Relaxed structures: Fe3Pd5

In Fe3Pd5, the spins of the Fe atoms were started parallel, alternating in sign from one plane of Fe to the next, or absent. The atoms, the lattice and the sizes of the moments relaxed in each state.

Fe3Pd5 (Cmmm), spins ferromagnetic, relaxed in r2SCAN (VASP):
{"group": "Cmmm", "cell": {"a": 7.609, "b": 7.793, "c": 3.804}, "sites": [["Fe", "2a", 0, 0, 0], ["Fe", "4j", 0, 0.2529, 0.5], ["Pd", "2b", 0, 0.5, 0], ["Pd", "4e", 0.25, 0.25, 0], ["Pd", "4h", 0.2366, 0, 0.5]]}

Fe3Pd5 (Cmmm), spins ferromagnetic, relaxed in PBEsol (Quantum ESPRESSO):
{"group": "Cmmm", "cell": {"a": 7.532, "b": 7.677, "c": 3.784}, "sites": [["Fe", "2a", 0, 0, 0], ["Fe", "4j", 0, 0.2501, 0.5], ["Pd", "2b", 0, 0.5, 0], ["Pd", "4e", 0.25, 0.25, 0], ["Pd", "4h", 0.2374, 0, 0.5]]}

Fe3Pd5 (Cmmm), spins alternating (100) planes, relaxed in r2SCAN (VASP):
{"group": "Cmmm", "cell": {"a": 7.472, "b": 7.838, "c": 3.86}, "sites": [["Fe", "2a", 0, 0, 0], ["Fe", "4j", 0, 0.2533, 0.5], ["Pd", "2b", 0, 0.5, 0], ["Pd", "4e", 0.25, 0.25, 0], ["Pd", "4h", 0.2364, 0, 0.5]]}

Fe3Pd5 (Cmmm), spins alternating (100) planes, relaxed in PBEsol (Quantum ESPRESSO):
{"group": "Cmmm", "cell": {"a": 7.443, "b": 7.722, "c": 3.811}, "sites": [["Fe", "2a", 0, 0, 0], ["Fe", "4j", 0, 0.2513, 0.5], ["Pd", "2b", 0, 0.5, 0], ["Pd", "4e", 0.25, 0.25, 0], ["Pd", "4h", 0.2366, 0, 0.5]]}

Fe3Pd5 (Cmmm), no spin, relaxed in r2SCAN (VASP):
{"group": "Cmmm", "cell": {"a": 7.509, "b": 7.59, "c": 3.707}, "sites": [["Fe", "2a", 0, 0, 0], ["Fe", "4j", 0, 0.2362, 0.5], ["Pd", "2b", 0, 0.5, 0], ["Pd", "4e", 0.25, 0.25, 0], ["Pd", "4h", 0.2384, 0, 0.5]]}

Fe3Pd5 (Cmmm), no spin, relaxed in PBEsol (Quantum ESPRESSO):
{"group": "Cmmm", "cell": {"a": 7.452, "b": 7.536, "c": 3.694}, "sites": [["Fe", "2a", 0, 0, 0], ["Fe", "4j", 0, 0.2378, 0.5], ["Pd", "2b", 0, 0.5, 0], ["Pd", "4e", 0.25, 0.25, 0], ["Pd", "4h", 0.2391, 0, 0.5]]}
